Relaxed structures: amorphous As30Sb20S26Se24

A learned potential made each cell by melting and quenching, and DFT then relaxed it at 0 K.

A cell of the glass, with its volume free (30 As, 26 S, 20 Sb and 24 Se atoms), relaxed in r2SCAN+rVV10:
100
Lattice="14.1925 0 0 0 14.1925 0 0 0 14.1925" pbc="T T T"
Sb 9.511 12.775 0.302
As 2.835 1.404 0.513
As 7.361 3.65 0.45
S 13.512 9.481 0.488
As 11.408 6.475 0.747
S 4.251 7.198 0.781
Se 0.809 5.882 1.127
As 13.965 3.681 1.175
As 2.499 8.583 1.17
Sb 11.255 9.922 1.22
S 7.767 5.718 1.255
S 8.936 0.658 1.58
Sb 3.26 5.135 1.7
As 6.68 0.446 1.834
S 11.407 12.337 1.769
As 4.173 11.915 2.28
Se 6.196 2.768 2.371
As 1.475 0.836 2.52
S 10.659 3.431 2.774
Se 7.914 11.016 2.916
S 0.932 10.943 3.088
As 2.967 9.956 3.236
Sb 10.507 5.869 3.296
S 2.152 2.726 3.648
S 5.742 8.319 3.622
As 7.963 8.685 3.714
Se 11.425 8.979 3.709
As 3.186 13.667 3.741
Sb 13.757 7.84 3.891
S 3.305 5.98 4.024
As 5.914 11.682 4.05
As 6.441 14.065 4.298
S 12.732 5.663 4.405
S 12.316 1.082 4.532
As 8.863 13.681 4.586
Sb 5.641 5.695 4.796
As 1.242 12.462 4.765
As 11.101 2.912 4.888
Se 8.778 1.908 5.048
S 12.167 12.121 5.598
As 1.011 2.625 5.664
Se 5.31 3.111 5.871
As 10.258 10.933 5.996
Se 7.959 8.929 6.115
Sb 5.318 9.121 6.092
S 13.92 8.602 6.233
Se 2.364 11.107 6.351
Se 1.787 4.74 6.491
Sb 11.7 0.024 6.735
S 8.553 4.934 6.671
S 2.456 1.248 6.837
Se 8.652 12.629 6.763
S 5.048 6.729 6.93
Sb 7.487 2.706 7.339
Sb 11.876 7.762 7.307
Sb 4.194 12.982 7.29
As 3.87 2.673 7.867
S 12.747 3.675 8.178
Se 10.852 10.046 8.171
Se 13.809 13.987 8.181
Se 5.898 11.235 8.394
Sb 7.917 6.255 8.624
Se 2.418 8.462 8.567
Se 5.38 1.03 8.718
Sb 0.652 4.772 8.855
As 0.324 9.652 9.021
As 2.469 12.639 9.369
Se 13.113 7.714 9.586
Se 6.592 4.301 9.732
Sb 13.226 1.791 9.819
S 8.634 0.702 9.944
S 1.323 2.655 10.008
S 10.017 6.061 10.005
As 10.516 3.921 10.541
Sb 4.336 11.165 10.525
Sb 10.041 12.885 10.468
As 3.597 8.052 10.595
Se 3.373 5.64 11.051
Sb 3.303 0.311 11.2
Se 0.777 10.509 11.211
S 8.177 11.556 11.357
As 5.714 5.683 11.542
Sb 9.244 9.313 11.487
Se 12.546 4.568 11.845
S 5.212 13.053 11.85
S 5.732 2.057 12.12
S 11.383 10.323 12.074
Sb 8.186 1.309 12.277
S 9.125 3.619 12.319
As 1.801 8.629 12.279
Sb 12.601 8.199 12.727
Se 10.967 13.988 12.68
Se 14.073 0.903 12.924
As 5.287 3.901 13.251
As 1.828 13.702 13.402
As 1.183 2.889 13.471
As 9.172 6.505 13.736
Se 3.139 10.115 13.653
Se 8.252 8.724 13.86
As 11.816 4.109 14.121

A cell of the glass, with its volume free (30 As, 26 S, 20 Sb and 24 Se atoms), relaxed in r2SCAN+rVV10:
100
Lattice="14.0889 0 0 0 14.0889 0 0 0 14.0889" pbc="T T T"
Se 5.041 10.484 0.016
S 8.454 12.523 0.072
As 11.685 13.517 0.257
Se 3.593 7.296 0.407
S 1.927 2.09 0.751
As 8.082 6.497 0.825
Sb 12.837 9.8 0.838
Sb 7.518 10.355 0.98
Sb 8.1 2.59 1.142
As 0.68 0.259 1.18
As 2.521 12.676 1.165
Sb 4.586 5.094 1.251
S 12.56 2.661 1.414
Sb 12.759 5.041 1.953
Se 12.28 12.031 2.045
As 4.222 0.03 2.258
Se 9.264 4.749 2.267
Se 6.757 7.519 2.429
Se 1.227 4.89 2.488
S 12.023 8.226 2.625
Se 9.761 1.056 2.759
As 2.908 2.092 2.777
Se 6.95 11.972 2.949
As 12.349 1.713 3.437
Sb 1.447 7.311 3.412
As 3.34 9.92 3.35
As 1.85 11.912 3.439
Sb 9.824 8.907 3.632
S 6.439 2.664 3.781
S 1.177 1.327 4.107
Sb 7.604 4.865 4.42
As 5.248 11.165 4.454
As 3.741 13.169 4.49
Se 3.597 6.438 4.555
S 12.459 3.503 4.73
Sb 8.246 1.35 4.911
S 9.774 6.717 4.864
Sb 13.32 9.805 5.086
As 13.7 7.111 5.437
S 2.474 9.739 5.465
S 10.877 9.996 5.563
Sb 1.135 3.281 5.689
S 9.166 3.452 5.703
Se 3.529 2.025 6.26
S 11.009 0.584 6.405
Se 6.622 8.669 6.425
S 6.709 12.922 6.419
Sb 3.407 7.81 6.749
Sb 9.229 7.557 7.178
Se 1.027 6.827 7.328
Sb 11.883 2.715 7.399
As 5.222 3.059 7.473
Se 13.31 10.98 7.453
Sb 1.672 12.021 7.522
S 0.18 2.032 7.58
S 4.663 5.262 7.626
As 5.185 11.747 7.64
Se 11.514 6.291 7.799
S 8.128 5.418 7.984
As 8.84 11.025 7.95
As 7.29 0.308 8.098
As 6.63 9.921 8.454
As 11.247 13.65 8.454
S 2.356 10.109 8.925
As 6.264 6.029 9.052
As 8.968 13.07 9.316
As 5.37 13.407 9.494
Se 10.277 9.955 9.63
Se 1.52 13.589 9.608
Se 11.328 1.504 9.847
Se 4.479 2.576 9.808
Sb 0.14 9.147 9.753
Sb 2.32 4.249 9.9
As 10.904 5.283 9.86
S 7.999 2.949 10.095
S 13.143 5.007 10.198
As 8.885 8.114 10.297
As 6.182 4.085 10.803
S 13.385 11.19 10.925
As 2.778 12.157 11.079
As 6.68 12.249 11.221
S 3.515 5.847 11.334
S 10.513 7.013 11.377
Sb 5.378 9.89 11.535
S 1.424 2.868 11.709
As 8.446 1.48 11.829
Se 1.555 8.776 12
Sb 13.131 3.476 12.12
Se 7.646 8.733 12.299
As 0.899 11.045 12.508
Se 3.405 14.012 12.488
Sb 10.322 11.867 12.657
Se 6.271 1.602 12.874
Se 13.752 13.927 13.111
As 5.611 13.297 13.237
S 9.67 2.735 13.291
As 2.613 5.39 13.429
Se 13.038 5.68 13.545
S 10.769 9.657 13.641
S 6.646 4.977 13.928

A cell of the glass, with its volume free (30 As, 26 S, 20 Sb and 24 Se atoms), relaxed in r2SCAN+rVV10:
100
Lattice="14.1771 0 0 0 14.1771 0 0 0 14.1771" pbc="T T T"
Sb 9.643 0.146 0.139
S 0.505 4.862 0.067
As 2.332 10.126 0.231
S 5.884 13.169 0.573
As 2.511 13.883 0.663
Sb 5.028 8.281 0.792
Sb 7.92 3.631 0.889
Se 3.749 3.308 1.048
S 6.836 6.753 1.333
Se 9.753 5.376 1.437
Se 11.532 9.429 1.44
Sb 2.456 5.608 1.498
Se 1.033 8.49 1.479
Se 0.564 0.753 1.633
Sb 12.712 13.243 1.808
S 11.106 0.906 2.05
As 2.684 11.806 2.046
Sb 11.938 4.183 2.19
As 5.211 11.682 2.16
S 7.597 1.749 2.51
S 13.061 6.408 2.552
S 3.801 8.201 2.973
As 4.47 2.648 3.19
As 11.35 7.809 3.207
Se 8.548 9.477 3.202
Sb 7.465 7.155 3.722
As 13.851 10.707 3.785
As 5.449 13.491 3.896
Se 5.252 4.771 3.995
Se 1.198 4.398 4.189
S 12.832 12.723 4.241
As 8.944 1.117 4.256
S 10.883 4.117 4.397
As 5.433 8.881 4.427
As 7.854 13.013 4.438
As 2.357 2.389 4.517
Se 12.566 9.036 4.949
Sb 2.085 13.035 5.223
As 12.58 3.045 5.431
Sb 9.4 9.858 5.65
Se 1.174 10.637 5.695
Sb 2.449 6.427 5.799
Se 4.523 12.302 5.759
S 11.52 1.269 6.219
As 7.79 1.817 6.373
S 3.412 2.528 6.476
Sb 4.628 4.699 6.546
Se 8.878 7.403 6.486
Se 4.614 8.037 6.5
S 12.401 6.45 6.848
S 7.25 10.434 6.817
As 7.569 13.52 6.881
Se 9.942 12.922 7.167
S 1.79 13.886 7.542
As 12.505 4.351 7.62
As 9.872 1.888 7.745
Se 10.103 4.27 7.702
Sb 13.695 13.122 8.022
Se 1.557 5.81 8.223
Sb 14 7.727 8.256
Sb 7.846 8.805 8.513
Se 10.592 9.591 8.663
S 5.851 1.219 9.054
S 13.108 1.027 9.29
As 10.598 11.915 9.264
Sb 2.458 11.141 9.442
Se 5.405 10.448 9.631
S 5.159 6.854 9.68
As 0.888 1.869 9.95
S 3.849 3.853 9.949
Se 7.489 4.586 9.905
S 0.067 11.729 9.962
Sb 10.747 6.75 10.395
Sb 7.705 2.064 10.53
As 0.089 4.19 10.525
S 13.171 7.187 10.534
As 8.581 11.256 10.499
As 4.3 1.689 10.598
S 2.113 8.998 10.622
As 11.938 3.363 11.083
As 5.424 5.083 11.064
Sb 4.493 8.682 11.207
Se 3.422 12.464 11.56
Se 7.733 13.216 11.601
S 11.103 5.105 12.229
As 0.743 1.641 12.409
Se 5.898 2.066 12.416
Se 9.545 8.038 12.363
As 10.024 10.403 12.431
As 1.617 4.011 12.518
S 13.498 9.866 12.535
Se 11.688 14.083 12.628
As 1.412 13.138 12.715
As 12.585 2.098 13.13
Sb 6.453 11.474 13.062
S 9.324 2.404 13.4
S 3.652 6.661 13.719
As 0.228 11.288 13.967
Sb 13.107 7.976 14.119
S 8.616 10.788 14.128

A cell of the glass, with its volume free (30 As, 26 S, 20 Sb and 24 Se atoms), relaxed in r2SCAN+rVV10:
100
Lattice="14.172 0 0 0 14.172 0 0 0 14.172" pbc="T T T"
S 8.166 0.144 0.53
As 7.296 8.545 0.589
As 5.787 4.651 0.683
As 0.462 6.947 0.823
As 11.274 8.622 0.756
Sb 2.824 13.456 0.907
Sb 13.73 11.926 0.971
As 11.843 4.907 1.124
Sb 9.462 12.172 1.083
As 3.665 8.864 1.235
As 4.188 2.76 1.278
As 5.278 10.78 1.545
As 9.62 1.343 1.745
S 7.704 4.042 1.651
S 11.129 13.765 2.018
S 0.644 13.97 1.97
As 5.572 7.442 2.094
S 8.84 7.855 2.104
As 12.564 7.021 2.221
S 5.477 1.438 2.507
Se 1.838 5.833 2.501
Se 11.316 10.314 2.541
As 0.952 3.55 2.567
Se 3.884 12.212 2.947
Se 12.763 3.608 2.982
S 8.071 11.735 3.098
Se 0.573 9.431 3.322
Sb 6.925 3.005 3.783
Sb 9.001 9.607 3.849
Se 9.657 5.53 3.872
Se 8.803 1.176 4.018
Se 6.028 8.827 4.059
Sb 1.152 11.565 4.613
Se 4.784 5.334 4.669
S 2.599 1.45 4.75
Sb 2.498 8.183 4.772
As 1.709 3.519 5.015
As 10.579 3.926 5.391
As 6.226 6.826 5.649
As 11.02 6.432 5.691
Sb 14.025 0.432 6.017
Sb 11.15 12.208 6.049
S 2.633 10.303 6.115
Sb 4.576 1.664 6.245
S 0.952 6.917 6.206
Se 13.868 3.032 6.253
S 13.5 11.516 6.431
S 11.616 0.428 6.532
Se 8.607 3.625 6.769
S 9.46 7.086 7.195
Se 4.54 7.644 7.311
S 7.325 10.173 7.287
Se 8.41 13.734 7.342
Se 4.294 13.529 7.519
As 0.428 8.447 7.767
S 3.474 2.985 7.965
S 10.786 11.042 8.211
S 0.712 0.521 8.334
Sb 5.129 10.002 8.345
Sb 9.83 5.059 8.537
Se 12.724 7.219 8.553
As 9.557 1.077 8.812
S 6.465 2.175 8.815
Sb 5.546 4.504 8.843
Sb 8.509 11.647 8.923
Sb 1.454 12.502 9.077
S 1.866 5.515 9.366
As 2.112 7.73 9.611
As 12.339 2.23 9.735
Sb 4.37 0.713 9.778
As 11.479 14.066 9.836
Se 7.948 5.095 10.266
Sb 13.815 5.774 10.475
As 7.804 1.527 10.576
S 6.003 9.424 10.6
Se 13.823 11.815 10.94
S 2.862 13.259 10.936
Se 6.512 13.695 10.872
Se 0.228 2.196 10.986
Sb 8.756 7.877 11.308
As 4.693 4.55 11.435
S 0.695 7.828 11.4
Sb 11.976 9.25 11.411
Se 11.038 3.266 11.473
As 3.345 2.583 11.68
S 11.053 6.987 11.883
Sb 4.018 10.169 11.91
Se 9.627 10.269 12.089
As 10.831 13.814 12.206
As 6.517 3.492 12.746
As 13.178 13.228 12.749
As 13.959 1.432 13.162
As 4.929 1.64 13.302
As 11.441 1.814 13.282
S 7.7 6.849 13.335
S 4.266 8.193 13.34
Se 5.294 11.839 13.547
S 13.046 9.491 13.691
Se 13.774 5.017 13.797
Se 1.798 11.359 13.968

A cell of the glass, with its volume free (30 As, 26 S, 20 Sb and 24 Se atoms), relaxed in r2SCAN+rVV10:
100
Lattice="14.1837 0 0 0 14.1837 0 0 0 14.1837" pbc="T T T"
Se 13.55 7.184 0
As 7.427 6.398 0.184
As 7.851 10.283 0.22
S 4.438 5.036 0.295
Sb 1.594 5.83 0.429
As 10.523 13.043 0.448
S 12.274 10.274 0.544
Se 4.675 8.561 0.607
As 12.077 1.834 0.719
Se 11.364 4.141 0.716
S 0.074 13.464 0.686
As 9.068 8.151 0.837
Sb 0.258 9.315 1.119
S 10.042 0.939 1.17
As 7.117 13.712 1.2
Se 3.535 12.529 1.338
As 5.407 6.541 1.714
As 8.802 11.949 1.849
Sb 12.542 12.226 2.04
Se 8.297 4.296 2.747
As 5.516 12.441 2.654
Sb 10.791 3.826 3.212
Se 2.453 3.398 3.285
Se 6.594 9.08 3.462
Se 10.624 9.754 3.787
As 5.215 0.363 3.947
S 13.828 0.48 3.867
Sb 8.915 7.791 3.917
Sb 0.002 2.905 3.977
S 5.395 3.923 4.094
Se 11.363 6.185 4.098
Se 7.568 0.737 4.309
S 2.719 10.504 4.292
Sb 14.05 6.214 4.378
Se 2.709 6.946 4.479
As 1.814 12.51 4.779
Sb 7.548 3.253 5.043
Se 10.733 13.215 5.028
As 3.666 3.161 5.397
Se 13.705 8.524 5.489
S 7.821 11.562 5.65
As 6.692 9.592 5.836
As 5.091 13.04 5.947
Sb 2.059 8.874 6.056
Sb 10.14 10.816 6.116
S 0.055 11.866 6.071
Sb 12.932 14.012 6.087
S 0.552 2.866 6.356
Sb 4.313 5.614 6.396
S 8.467 8.286 6.418
S 2.946 13.331 6.611
As 14.083 4.974 6.874
As 11.713 4.329 7.146
S 5.834 0.335 7.506
As 8.052 13.936 7.644
S 5.588 3.829 7.978
S 11.018 6.309 7.999
Se 8.821 1.982 8.358
Se 2.651 6.171 8.454
Sb 7.29 5.374 8.674
S 6.032 7.581 8.812
As 10.936 1.017 9.004
S 8.682 10.897 9.195
As 5.621 11.895 9.232
Sb 12.994 7.149 9.262
Sb 0.865 12.949 9.304
As 11.901 3.268 9.438
Se 14.161 2.457 9.541
Se 1.626 10.461 9.56
S 12.657 12.408 9.662
Se 11.313 9.168 9.812
As 4.148 7.324 9.9
As 7.813 12.84 9.924
S 4.093 13.414 10.065
Sb 0.962 4.435 11.064
S 7.163 5.063 11.102
Sb 8.841 9.007 11.112
S 5.369 10.606 11.09
S 12.93 5.684 11.198
Sb 6.963 2.557 11.265
As 12.291 10.996 11.381
As 10.329 0.689 11.49
Se 3.898 3.067 11.502
Sb 0.308 9.359 11.522
As 3.517 11.888 11.648
Se 1.331 13.915 11.709
Se 9.521 2.87 11.918
As 4.522 5.932 12.176
As 12.494 1.438 12.449
S 2.417 6.804 12.48
S 9.016 10.931 12.6
As 13.431 13.328 12.804
As 6.008 7.847 12.925
Se 10.205 7.528 13.076
S 1.481 10.358 13.414
S 6.429 12.841 13.402
As 4.335 13.523 13.458
Se 0.684 3.604 13.564
Se 6.716 2.378 13.825
Sb 4.143 2.194 13.896

A cell of the glass, with its volume free (30 As, 26 S, 20 Sb and 24 Se atoms), relaxed in r2SCAN+rVV10:
100
Lattice="14.2135 0 0 0 14.2135 0 0 0 14.2135" pbc="T T T"
As 7.129 7.643 0.161
As 0.745 0.166 0.404
Se 5.362 4.487 0.375
S 9.214 4.094 0.691
Se 12.853 11.366 0.729
S 10.678 8.786 1.032
S 8.433 0.635 1.327
S 11.983 1.992 1.422
Se 0.531 8.559 1.646
Sb 4.246 1.095 1.674
Se 2.614 3.092 1.68
As 5.507 6.543 1.731
As 9.054 7.179 1.757
As 0.608 12.298 1.803
Se 3.701 9.727 2.037
As 9.384 10.397 2.055
Sb 7.437 3.278 2.284
Sb 12.767 6.941 2.275
As 1.036 1.489 2.56
Se 6.181 12.376 2.672
Sb 11.341 13.367 3.015
Sb 11.305 3.705 3.146
S 8.211 8.772 3.134
As 2.288 8.074 3.227
Se 7.077 5.693 3.385
Se 2.749 0.057 3.523
S 13.724 13.068 3.667
As 4.42 11.162 3.868
S 9.239 2.682 4.008
S 14.104 5.548 3.974
Se 10.413 11.179 4.083
S 11.886 8.009 4.304
As 7.331 13.545 4.447
Se 12.763 2.424 4.863
As 5.485 9.129 4.906
As 1.79 9.893 4.889
Se 5.961 1.308 5.109
Sb 10.918 0.716 5.483
As 12.944 6.529 5.661
S 10.919 5.406 5.947
Se 4.534 5.694 5.969
S 7.184 10.034 6.071
S 7.474 4.636 6.519
S 0.4 9.104 6.51
As 3.594 9.33 6.521
As 2.65 6.997 6.624
Sb 6.385 12.272 6.649
Sb 13.652 11.43 6.715
Sb 7.799 2.18 6.808
Se 1.844 12.447 7.088
S 12.468 13.944 7.232
Se 8.773 13.021 7.463
Sb 1.263 0.712 7.669
As 10.941 4.182 7.827
Se 10.154 9.637 7.767
As 5.845 5.185 7.948
As 13.167 3.119 8.097
Se 6.536 7.587 8.405
Se 2.09 4.324 8.649
As 9.268 7.594 8.64
S 6.388 1.846 8.797
As 12.044 1.142 9.044
S 3.303 0.845 9.087
As 2.879 6.563 9.085
S 13.211 10.994 9.128
As 9.716 11.602 9.18
Se 11.571 5.982 9.364
Sb 1.218 10.196 9.734
Se 0.777 7.496 9.883
As 14.171 0.197 9.977
Se 6.256 12.743 10.014
Se 8.12 4.603 10.079
S 4.217 9.433 10.083
As 7.608 10.702 10.143
Sb 8.289 2.062 10.38
Sb 2.982 2.758 10.58
Sb 13.515 4.206 10.602
As 5.969 8.159 10.741
As 9.24 8.119 11.019
As 11.682 8.681 11.082
S 0.643 1.959 11.26
Sb 4.33 11.637 11.298
S 11.514 3.121 11.587
Sb 10.167 5.462 11.659
As 4.856 6.143 11.697
S 11.122 10.63 12.121
S 0.734 10.405 12.159
S 6.88 2.085 12.423
Sb 13.131 12.046 12.459
As 8.122 10.881 12.58
S 8.858 13.067 12.583
S 1.544 4.734 12.736
Se 12.339 7.068 12.736
Sb 1.347 7.047 12.814
As 6.906 5.539 13.027
S 3.849 7.559 13.113
Se 5.802 10.916 13.318
Sb 6.958 14.15 13.664
Se 3.008 14.068 13.918
Sb 10.079 1.927 14.097
